Relaxed structures from a DFT study of interstitial H near the interface of amorphous HfO2 on amorphous In3GaZn2O8

They can include metastable forms and reference structures, such as a clean host or a free molecule. Learned potentials proposed many of the starting structures, and made any amorphous part.

A periodic cell (Ga10HHf40In30O160Zn20, charge +1), relaxed in r2SCAN:
261
Lattice="11 0 0 0 11 0 0 0 26.6804" pbc="T T T"
O 4.347 5.724 0.338
In 1.727 9.248 0.29
O 5.069 10.993 0.535
O 3.477 8.248 0.741
Ga 0.84 4.072 0.756
O 10.513 5.384 0.921
In 9.628 1.822 0.963
Zn 5.056 1.868 1.084
O 0.408 7.773 1.143
O 6.992 5.289 1.44
Zn 6.909 7.386 1.44
O 7.429 9.633 1.489
O 8.858 7.328 1.603
In 9.628 9.377 1.812
O 0.572 2.608 1.924
O 0.715 10.191 1.942
In 1.863 0.943 2.042
O 1.939 5.027 2.015
In 4.856 9.492 1.981
In 3.66 6.484 2.119
Zn 7.222 0.401 2.264
In 8.878 5.25 2.334
O 3.559 2.154 2.416
Ga 0.735 6.443 2.42
O 9.239 0.393 2.492
O 6.399 2.25 2.529
Zn 5.924 4.103 2.479
O 9.126 3.185 2.764
O 5.384 7.593 2.776
O 3.136 10.398 2.977
Zn 3.018 3.778 3.326
O 2.124 7.312 3.318
O 4.589 5.003 3.489
O 5.805 10.688 3.553
O 10.516 5.88 3.679
Zn 4.289 0.871 3.806
In 1.568 9.22 3.763
O 10.286 9.071 3.912
Zn 7.749 2.393 3.962
In 10.974 3.409 3.972
O 0.7 1.286 4.243
O 7.891 5.616 4.229
In 9.971 0.118 4.524
In 5.769 6.566 4.668
In 9.244 7.359 4.674
O 1.851 3.859 4.852
O 7.284 8.071 4.913
O 8.029 0.668 4.96
In 6.656 9.931 5.338
O 3.525 1.381 5.449
O 9.784 3.65 5.649
O 7.049 3.068 5.663
O 3.864 6.88 5.749
Ga 8.074 4.632 5.834
O 1.878 9.175 5.829
In 1.557 1.346 6.199
In 2.614 5.239 6.23
O 6.298 5.457 6.343
O 4.751 9.707 6.357
O 10.725 0.09 6.521
O 9.889 7.98 6.546
Ga 3.405 8.432 6.606
Zn 5.48 3.561 6.837
Ga 4.252 0.427 6.854
In 7.633 1.427 6.962
Zn 0.312 9.209 6.969
O 7.478 10.354 7.222
O 5.568 1.555 7.415
O 8.789 5.355 7.419
O 0.992 5.568 7.438
O 3.801 4.166 7.503
In 10.54 4.018 7.666
O 2.716 0.383 7.842
O 0.85 2.334 7.934
Ga 9.113 7.102 7.917
O 9.073 2.325 8.1
Zn 6.458 6.02 8.138
O 2.986 8.096 8.424
In 10.34 0.6 8.56
O 7.522 7.586 8.748
O 6.359 4.035 8.776
O 0.527 9.762 8.871
Zn 1.377 6.694 8.969
In 7.033 9.702 9.112
O 10.362 7.031 9.267
Zn 5.404 1.3 9.416
Zn 2.116 2.055 9.375
In 2.641 9.959 9.444
In 4.36 4.429 9.541
O 4.922 10.377 9.608
O 7.27 1.158 9.722
O 5.349 6.374 9.747
O 9.081 10.036 9.741
In 8.014 3.337 9.771
O 10.025 4.262 9.793
O 3.991 2.438 9.908
O 2.683 5.638 10.151
Ga 10.512 8.791 10.261
O 10.436 1.231 10.519
In 3.758 7.373 10.577
O 2.304 0.524 10.742
O 1.27 7.89 10.694
Ga 9.778 5.928 10.78
In 6.987 7.075 11.042
O 1.644 3.012 11.194
O 7.991 5.271 11.18
O 6.61 9.111 11.162
In 8.541 0.561 11.256
O 9.153 7.683 11.338
In 10.601 3.071 11.595
O 3.466 9.133 11.559
Ga 5.094 10.121 11.587
Zn 0.754 0.399 11.831
O 8.497 2.694 11.783
In 3.549 1.946 11.961
In 2.051 4.872 12.036
O 4.042 4.082 12.088
O 10.855 9.691 12.09
O 5.401 0.891 12.247
O 10.873 5.266 12.162
O 5.266 6.814 12.455
In 1.413 8.314 12.725
Zn 8.081 4.24 12.922
In 9.131 8.796 13.117
O 8.112 10.724 13.077
O 10.817 1.51 13.168
Ga 4.987 5.151 13.21
O 2.29 6.487 13.401
O 2.559 0.99 13.595
O 5.166 9.841 13.641
O 6.407 4.16 13.781
O 1.244 3.953 13.931
O 10.702 7.579 13.903
O 7.676 7.672 14.021
Zn 5.808 8.017 13.95
Hf 6.313 0.418 14.228
O 9.299 4.566 14.391
Hf 0.05 5.675 14.367
Zn 3.381 10.372 14.386
H 0.556 10.175 14.502
Zn 9.641 0.82 14.587
Hf 1.185 2.154 14.651
O 2.232 8.793 14.66
O 4.314 5.313 14.962
O 5.198 1.952 15.079
Hf 3.103 6.961 15.333
O 0.259 10.637 15.296
O 8.009 0.445 15.435
Zn 8.278 6.743 15.553
O 10.45 2.337 15.697
O 4.861 7.972 15.663
Hf 5.818 3.927 15.751
O 1.503 5.868 15.922
O 5.724 10.735 16.13
O 2.436 2.415 16.223
O 10.006 5.98 16.235
O 2.987 10.791 16.304
O 7.505 2.843 16.359
Hf 9.291 3.877 16.408
O 6.934 5.486 16.368
Hf 4.311 1.233 16.837
Hf 1.401 9.623 16.824
O 7.638 7.967 17.039
Hf 5.791 8.931 17.185
O 4.647 3.413 17.324
O 2.467 7.889 17.284
Hf 7.797 0.966 17.352
O 10.777 8.277 17.437
O 0.124 4.111 17.594
Hf 0.596 6.392 17.692
O 9.489 10.714 17.684
Hf 2.016 3.328 17.927
O 8.641 4.676 18.182
O 5.93 1.289 18.292
O 9.225 2.102 18.281
Hf 7.085 6.03 18.34
O 5.3 7.396 18.429
Hf 9.012 8.838 18.359
O 4.479 9.908 18.521
O 7.208 10.058 18.501
O 1.279 10.642 18.525
O 3.352 1.889 18.68
O 2.168 5.189 18.735
O 0.883 2.13 19.126
Hf 10.464 0.579 19.277
O 5.984 4.816 19.323
Hf 5.236 3.009 19.441
Hf 10.037 3.693 19.449
Hf 3.641 8.161 19.438
O 10.671 5.873 19.526
O 8.34 7.205 19.496
O 1.51 7.732 19.774
O 9.997 9.503 20.024
Hf 5.89 10.709 20.032
Hf 2.496 0.69 20.118
O 6.824 2.427 20.496
O 4.512 1.039 20.732
O 9.808 1.961 20.733
O 8.686 4.519 20.719
Hf 1.53 5.787 20.666
O 3.639 6.559 20.672
O 2.718 9.731 20.772
O 5.07 9.032 20.91
O 0.627 0.199 21.035
O 0.478 3.997 21.049
O 4.297 3.69 21.146
Hf 9.288 6.356 21.161
Hf 0.702 9.083 21.216
O 7.317 10.642 21.385
O 2.295 1.939 21.735
O 0.101 6.985 21.894
Hf 7.495 3.466 21.995
Hf 0.308 2.155 22.112
O 8.023 7.617 22.104
Hf 4.407 5.488 22.24
O 6.421 5.189 22.396
O 2.263 5.636 22.554
Hf 3.903 9.138 22.623
Hf 4.154 2.148 22.666
Hf 8.206 9.531 22.68
O 1.964 8.564 22.843
O 10.222 9.397 22.815
O 4.199 0.035 23.131
O 8.87 5.368 23.087
O 6.196 2.349 23.256
O 8.904 2.611 23.288
O 4.808 7.367 23.284
O 4.036 4.043 23.634
O 0.602 0.672 23.747
O 0.444 3.253 23.835
Hf 7.266 6.581 23.817
Hf 1.354 6.864 23.848
O 7.279 8.645 24.28
O 8.617 10.92 24.269
O 3.218 1.834 24.577
Hf 9.728 4.202 24.558
Hf 7.523 1.701 24.698
Hf 10.51 10.241 24.712
O 6.134 0.185 24.942
O 10.936 5.903 24.921
O 3.753 9.194 24.871
O 5.76 5.783 25.006
O 2.808 6.296 25.066
Hf 4.128 0.117 25.284
Hf 1.18 1.882 25.294
O 0.59 8.496 25.261
O 8.05 3.503 25.507
O 8.41 6.255 25.505
Hf 3.865 4.298 25.607
Hf 4.491 7.371 25.607
Hf 7.284 9.88 26.093
O 10.848 0.551 26.228
O 10.602 3.112 26.21
O 9.292 9.14 26.232
O 5.303 3.126 26.347
O 2.174 3.504 26.299
Zn 6.76 4.677 26.316
Hf 10.036 7.107 26.367
O 2.388 0.304 26.53
O 6.047 8.277 26.572
O 7.927 0.954 26.663

A periodic cell (Ga10HHf40In30O160Zn20, charge +1), relaxed in r2SCAN:
261
Lattice="11 0 0 0 11 0 0 0 26.6804" pbc="T T T"
O 4.378 5.725 0.34
In 1.741 9.245 0.29
O 5.088 10.984 0.517
Ga 0.846 4.07 0.746
O 3.493 8.248 0.734
O 10.519 5.381 0.917
In 9.632 1.823 0.954
Zn 5.076 1.854 1.083
O 0.42 7.769 1.132
O 7.009 5.28 1.429
Zn 6.915 7.375 1.438
O 7.439 9.648 1.487
O 8.865 7.329 1.588
In 9.635 9.379 1.806
O 0.581 2.604 1.912
O 0.719 10.191 1.93
In 1.873 0.943 2.029
O 1.95 5.03 1.997
In 4.868 9.492 1.975
In 3.67 6.486 2.115
Zn 7.235 0.396 2.305
In 8.888 5.252 2.336
O 3.571 2.149 2.41
Ga 0.746 6.441 2.414
O 9.25 0.397 2.485
O 6.42 2.25 2.518
Zn 5.933 4.102 2.47
O 9.139 3.187 2.756
O 5.395 7.593 2.77
O 3.139 10.395 2.962
Zn 3.03 3.777 3.313
O 2.132 7.315 3.308
O 4.6 5.003 3.48
O 5.799 10.686 3.555
O 10.521 5.892 3.672
Zn 4.278 0.863 3.812
In 1.569 9.222 3.756
O 10.288 9.075 3.903
Zn 7.76 2.413 3.964
In 10.983 3.401 3.971
O 0.702 1.282 4.24
O 7.894 5.62 4.226
In 9.969 0.119 4.522
In 5.771 6.571 4.668
In 9.248 7.363 4.674
O 1.857 3.878 4.827
O 8.024 0.673 4.946
O 7.287 8.079 4.898
In 6.65 9.931 5.342
O 3.516 1.373 5.451
O 9.785 3.652 5.638
O 7.048 3.081 5.658
O 3.861 6.891 5.738
Ga 8.077 4.642 5.836
O 1.875 9.187 5.819
In 1.551 1.32 6.204
In 2.608 5.249 6.217
O 6.306 5.474 6.348
O 4.748 9.71 6.359
O 10.712 0.088 6.518
O 9.89 7.983 6.543
Ga 3.398 8.438 6.605
Zn 5.483 3.578 6.839
Ga 4.249 0.429 6.863
In 7.627 1.434 6.954
Zn 0.312 9.21 6.968
O 7.471 10.363 7.217
O 5.563 1.57 7.403
O 8.803 5.36 7.413
O 0.994 5.567 7.436
O 3.802 4.187 7.492
In 10.54 4.019 7.665
O 2.709 0.373 7.842
O 0.843 2.332 7.925
Ga 9.118 7.106 7.917
O 9.067 2.335 8.087
Zn 6.439 6.042 8.149
O 2.963 8.1 8.414
In 10.322 0.603 8.559
O 7.525 7.587 8.737
O 6.348 4.055 8.776
O 0.514 9.767 8.865
Zn 1.387 6.702 8.966
In 7.023 9.691 9.103
O 10.382 7.039 9.261
Zn 5.403 1.328 9.405
Zn 2.095 2.061 9.376
In 4.343 4.454 9.532
In 2.624 9.954 9.455
O 4.918 10.405 9.587
O 7.268 1.18 9.717
O 9.062 10.047 9.725
In 8.004 3.341 9.764
O 10.007 4.267 9.795
O 5.325 6.401 9.757
O 3.977 2.457 9.891
O 2.663 5.64 10.166
Ga 10.507 8.803 10.252
O 10.424 1.244 10.513
In 3.721 7.378 10.634
O 2.28 0.534 10.734
O 1.3 7.924 10.717
Ga 9.758 5.934 10.763
In 6.958 7.071 11.084
O 6.572 9.099 11.143
O 1.625 3.021 11.185
O 7.971 5.275 11.186
In 8.539 0.57 11.254
O 9.136 7.685 11.303
In 10.586 3.07 11.613
O 3.473 9.177 11.573
Ga 5.091 10.159 11.556
Zn 0.739 0.408 11.848
O 8.475 2.698 11.782
In 3.542 1.954 11.938
O 10.808 9.706 12.037
O 4.031 4.076 12.095
In 2.038 4.861 12.055
O 10.855 5.279 12.149
O 5.415 0.917 12.227
O 5.143 6.819 12.441
In 1.357 8.37 12.766
Zn 8.063 4.23 12.917
O 8.041 10.682 13.034
In 9.095 8.802 13.076
O 10.785 1.519 13.165
Ga 4.938 5.16 13.223
O 2.203 6.489 13.425
O 2.577 1.013 13.562
O 5.143 9.893 13.654
O 6.403 4.25 13.807
O 7.552 7.625 13.804
O 10.654 7.605 13.87
Zn 5.691 8.062 13.882
O 1.215 3.935 13.951
Hf 6.339 0.431 14.198
Hf 0.038 5.679 14.297
Zn 3.336 10.396 14.334
O 9.316 4.521 14.381
Zn 9.775 0.708 14.697
Hf 1.165 2.076 14.67
O 2.241 8.78 14.69
O 4.244 5.292 14.972
O 5.199 1.956 15.075
O 8.056 0.469 15.389
Zn 7.92 6.726 15.396
Hf 3.07 6.966 15.359
O 0.458 10.91 15.372
O 10.445 2.381 15.732
O 4.863 7.964 15.653
Hf 5.761 3.914 15.75
O 1.369 5.999 15.947
O 9.754 6.168 16.017
O 2.462 2.379 16.212
O 5.824 10.77 16.153
O 7.487 2.857 16.345
O 3.097 10.732 16.298
Hf 9.268 3.862 16.38
O 6.819 5.493 16.404
H 10.045 7.018 16.434
Hf 1.362 9.761 16.652
Hf 4.326 1.223 16.838
O 7.629 7.987 16.983
Hf 5.782 8.945 17.169
Hf 7.784 0.952 17.311
O 4.62 3.427 17.343
O 2.547 7.828 17.344
O 10.759 8.203 17.365
O 0.152 4.218 17.558
O 9.474 10.703 17.658
Hf 2.013 3.324 17.889
Hf 0.884 6.503 17.89
O 8.666 4.719 18.142
O 9.217 2.118 18.242
O 5.933 1.3 18.289
Hf 8.998 8.831 18.343
Hf 7.076 6.028 18.357
O 5.337 7.406 18.448
O 4.497 9.915 18.529
O 7.215 10.047 18.507
O 1.271 10.683 18.463
O 3.341 1.879 18.669
O 2.26 5.147 18.807
O 0.859 2.173 19.079
Hf 10.478 0.585 19.22
O 6.002 4.802 19.348
Hf 5.218 3.005 19.446
Hf 10.06 3.712 19.405
Hf 3.666 8.156 19.421
O 8.351 7.206 19.484
O 10.715 5.879 19.552
O 1.519 7.67 19.721
O 10.033 9.468 19.978
Hf 5.911 10.724 20.034
Hf 2.498 0.667 20.092
O 6.814 2.405 20.488
O 4.507 1.04 20.721
O 9.821 1.964 20.692
O 8.699 4.517 20.688
O 3.642 6.594 20.728
O 2.708 9.701 20.732
Hf 1.551 5.735 20.75
O 5.09 9.053 20.914
O 0.625 0.187 20.997
O 0.488 3.984 21.056
O 4.285 3.697 21.151
Hf 9.31 6.348 21.152
Hf 0.702 9.075 21.204
O 7.348 10.644 21.378
O 2.29 1.92 21.712
O 0.134 6.973 21.902
Hf 7.512 3.451 21.967
Hf 0.298 2.129 22.098
O 8.043 7.611 22.093
Hf 4.437 5.484 22.262
O 6.445 5.178 22.388
O 2.282 5.615 22.611
Hf 3.917 9.124 22.611
Hf 4.15 2.141 22.656
Hf 8.217 9.523 22.674
O 1.974 8.561 22.827
O 10.238 9.396 22.79
O 4.202 0.024 23.115
O 8.9 5.367 23.067
O 6.205 2.34 23.23
O 8.924 2.599 23.256
O 4.833 7.365 23.291
O 4.063 4.033 23.646
O 0.607 0.663 23.729
O 0.453 3.241 23.82
Hf 7.287 6.576 23.81
Hf 1.371 6.879 23.878
O 7.294 8.637 24.275
O 8.633 10.914 24.25
Hf 9.744 4.199 24.541
O 3.217 1.819 24.558
Hf 7.535 1.693 24.669
Hf 10.519 10.239 24.705
O 6.145 0.18 24.922
O 10.95 5.899 24.922
O 3.766 9.187 24.861
O 5.777 5.78 24.998
O 2.822 6.306 25.091
Hf 4.137 0.109 25.27
Hf 1.188 1.881 25.278
O 0.603 8.498 25.254
O 8.052 3.503 25.465
O 8.427 6.243 25.491
Hf 3.878 4.301 25.616
Hf 4.517 7.373 25.606
Hf 7.294 9.89 26.094
O 10.859 0.55 26.211
O 10.607 3.112 26.197
O 9.301 9.139 26.224
O 2.181 3.499 26.286
Zn 6.773 4.664 26.308
O 5.308 3.122 26.35
Hf 10.04 7.103 26.369
O 2.401 0.298 26.52
O 7.944 0.957 26.633
O 6.066 8.278 26.573

A periodic cell (Ga10HHf40In30O160Zn20, charge +1), relaxed in r2SCAN:
261
Lattice="11 0 0 0 11 0 0 0 26.6804" pbc="T T T"
O 4.34 5.718 0.339
In 1.722 9.244 0.28
O 5.069 10.982 0.518
Ga 0.839 4.067 0.744
O 3.47 8.243 0.737
O 10.509 5.378 0.91
In 9.626 1.818 0.955
Zn 5.066 1.855 1.076
O 0.401 7.771 1.13
O 6.991 5.281 1.438
Zn 6.905 7.377 1.438
O 7.428 9.636 1.489
O 8.854 7.325 1.591
In 9.628 9.372 1.805
O 0.571 2.6 1.909
O 0.714 10.189 1.93
In 1.867 0.941 2.029
O 1.935 5.023 2.004
In 4.856 9.489 1.974
In 3.658 6.48 2.12
Zn 7.227 0.394 2.292
In 8.878 5.25 2.334
O 3.563 2.15 2.407
Ga 0.733 6.441 2.408
O 9.243 0.39 2.484
O 6.405 2.247 2.521
Zn 5.92 4.098 2.479
O 9.131 3.185 2.757
O 5.383 7.59 2.772
O 3.135 10.396 2.966
Zn 3.021 3.773 3.318
O 2.119 7.311 3.308
O 4.589 5.001 3.489
O 5.799 10.683 3.552
O 10.514 5.887 3.669
Zn 4.282 0.866 3.805
In 1.566 9.22 3.756
O 10.286 9.073 3.905
Zn 7.751 2.409 3.961
In 10.979 3.407 3.968
O 0.701 1.285 4.237
O 7.894 5.622 4.229
In 9.97 0.118 4.521
In 5.771 6.572 4.669
In 9.247 7.362 4.678
O 1.854 3.87 4.838
O 8.028 0.675 4.947
O 7.287 8.08 4.902
In 6.653 9.935 5.34
O 3.526 1.379 5.449
O 9.791 3.658 5.644
O 7.055 3.082 5.662
O 3.864 6.893 5.742
Ga 8.084 4.642 5.838
O 1.879 9.188 5.82
In 1.559 1.33 6.197
In 2.614 5.248 6.221
O 6.311 5.473 6.348
O 4.754 9.712 6.362
O 10.721 0.089 6.518
O 9.898 7.981 6.548
Ga 3.402 8.441 6.608
Zn 5.49 3.577 6.848
Ga 4.258 0.434 6.861
In 7.643 1.438 6.955
Zn 0.32 9.211 6.973
O 7.487 10.365 7.213
O 5.577 1.569 7.404
O 8.807 5.359 7.422
O 1.002 5.576 7.442
O 3.808 4.19 7.5
In 10.552 4.023 7.668
O 2.719 0.381 7.841
O 0.855 2.335 7.921
Ga 9.136 7.101 7.927
O 9.081 2.338 8.094
Zn 6.448 6.041 8.143
O 2.969 8.106 8.42
In 10.343 0.605 8.559
O 7.54 7.587 8.748
O 6.357 4.059 8.784
O 0.533 9.766 8.872
Zn 1.402 6.714 8.971
In 7.045 9.707 9.102
O 10.395 7.045 9.277
Zn 5.423 1.33 9.406
Zn 2.112 2.064 9.37
In 4.348 4.461 9.541
In 2.647 9.963 9.456
O 4.94 10.405 9.589
O 7.287 1.182 9.72
O 5.326 6.41 9.744
O 9.085 10.046 9.732
In 8.023 3.352 9.769
O 10.037 4.272 9.802
O 3.997 2.458 9.887
O 2.673 5.662 10.176
Ga 10.524 8.805 10.268
O 10.449 1.24 10.514
O 2.297 0.539 10.733
In 3.741 7.388 10.652
O 1.306 7.931 10.746
Ga 9.785 5.934 10.783
In 6.984 7.078 11.026
O 6.608 9.103 11.138
O 1.651 3.037 11.169
O 7.989 5.28 11.168
In 8.564 0.578 11.255
O 9.16 7.683 11.338
In 10.617 3.071 11.611
O 3.501 9.187 11.584
Ga 5.126 10.154 11.559
Zn 0.763 0.398 11.848
O 8.507 2.71 11.787
In 3.565 1.971 11.931
O 4.042 4.106 12.075
In 2.039 4.876 12.062
O 10.819 9.7 12.074
O 5.426 0.912 12.231
O 10.86 5.29 12.185
O 5.231 6.833 12.446
In 1.349 8.359 12.797
Zn 8.097 4.257 12.912
O 8.056 10.684 13.022
In 9.114 8.802 13.109
O 10.819 1.517 13.157
Ga 4.985 5.167 13.2
O 2.217 6.497 13.445
O 2.612 1.023 13.552
O 5.217 9.869 13.66
O 6.413 4.187 13.758
O 1.224 3.929 13.927
Zn 5.805 8.034 13.928
O 7.661 7.647 13.982
O 10.674 7.616 14.016
Hf 6.381 0.432 14.191
Zn 3.401 10.394 14.263
O 9.241 4.683 14.419
Hf 0.077 5.66 14.384
Zn 9.81 0.746 14.696
Hf 1.2 2.075 14.67
O 2.282 8.803 14.674
O 4.318 5.323 14.956
O 5.234 1.961 15.064
O 8.098 0.478 15.37
Hf 3.103 6.966 15.361
O 0.503 10.962 15.389
Zn 8.249 6.66 15.481
O 4.871 7.981 15.645
O 10.456 2.46 15.672
Hf 5.819 3.931 15.718
O 1.526 5.828 15.953
O 2.477 2.402 16.221
O 3.19 10.777 16.235
O 5.896 10.794 16.181
O 7.507 2.846 16.343
O 10.034 6.012 16.279
H 10.382 8.02 16.338
Hf 9.282 3.907 16.416
O 6.933 5.474 16.37
Hf 1.504 9.816 16.618
Hf 4.391 1.269 16.834
O 7.637 7.963 17
O 10.726 8.318 17.203
Hf 5.775 8.937 17.161
Hf 7.786 0.971 17.289
O 4.691 3.425 17.323
O 2.479 7.86 17.287
O 0.137 4.138 17.627
Hf 0.687 6.356 17.748
O 9.424 10.694 17.669
Hf 2.021 3.313 17.909
O 9.249 2.097 18.233
O 8.614 4.663 18.207
O 5.958 1.293 18.313
Hf 7.06 6.02 18.337
O 5.291 7.394 18.408
Hf 8.875 8.866 18.402
O 1.297 10.665 18.441
O 4.467 9.902 18.512
O 7.174 10.001 18.547
O 3.375 1.9 18.671
O 2.189 5.177 18.748
O 0.902 2.118 19.101
Hf 10.488 0.566 19.203
Hf 5.24 3.015 19.449
Hf 10.023 3.675 19.444
O 5.962 4.837 19.356
Hf 3.583 8.141 19.358
O 10.651 5.861 19.53
O 8.305 7.195 19.502
O 1.439 7.687 19.683
O 10.035 9.453 19.949
Hf 2.497 0.666 20.073
Hf 5.869 10.691 20.053
O 6.816 2.448 20.515
O 4.503 1.034 20.726
O 9.825 1.925 20.692
O 8.694 4.497 20.738
Hf 1.506 5.763 20.689
O 3.586 6.594 20.678
O 2.696 9.683 20.71
O 5.067 9.03 20.909
O 0.628 0.165 20.983
O 0.484 3.972 21.035
O 4.267 3.688 21.137
Hf 9.272 6.342 21.164
Hf 0.692 9.06 21.186
O 7.333 10.639 21.368
O 2.286 1.904 21.707
O 0.093 6.97 21.886
Hf 7.475 3.48 22.017
Hf 0.306 2.117 22.087
O 8.018 7.614 22.107
Hf 4.387 5.486 22.223
O 6.399 5.199 22.394
O 2.247 5.622 22.565
Hf 3.893 9.113 22.597
Hf 4.137 2.138 22.654
Hf 8.186 9.529 22.687
O 1.949 8.551 22.815
O 10.205 9.4 22.78
O 4.187 0.013 23.111
O 8.848 5.36 23.089
O 6.176 2.344 23.257
O 8.892 2.598 23.277
O 4.793 7.354 23.28
O 4.029 4.043 23.625
O 0.6 0.655 23.724
O 0.434 3.23 23.81
Hf 7.247 6.583 23.82
Hf 1.348 6.864 23.857
O 7.253 8.642 24.28
O 8.61 10.915 24.262
Hf 9.729 4.184 24.543
O 3.207 1.819 24.554
Hf 7.513 1.695 24.692
Hf 10.503 10.233 24.695
O 6.127 0.176 24.928
O 10.921 5.895 24.906
O 3.736 9.181 24.861
O 5.748 5.778 25.01
O 2.797 6.294 25.072
O 0.582 8.491 25.245
Hf 4.12 0.102 25.265
Hf 1.175 1.873 25.276
O 8.044 3.503 25.491
O 8.391 6.265 25.505
Hf 3.867 4.295 25.601
Hf 4.482 7.369 25.611
Hf 7.274 9.882 26.097
O 10.842 0.543 26.204
O 10.6 3.105 26.195
O 9.284 9.136 26.221
O 5.301 3.116 26.337
O 2.169 3.496 26.279
Zn 6.759 4.672 26.315
Hf 10.022 7.1 26.361
O 2.384 0.299 26.515
O 6.037 8.275 26.578
O 7.923 0.953 26.651
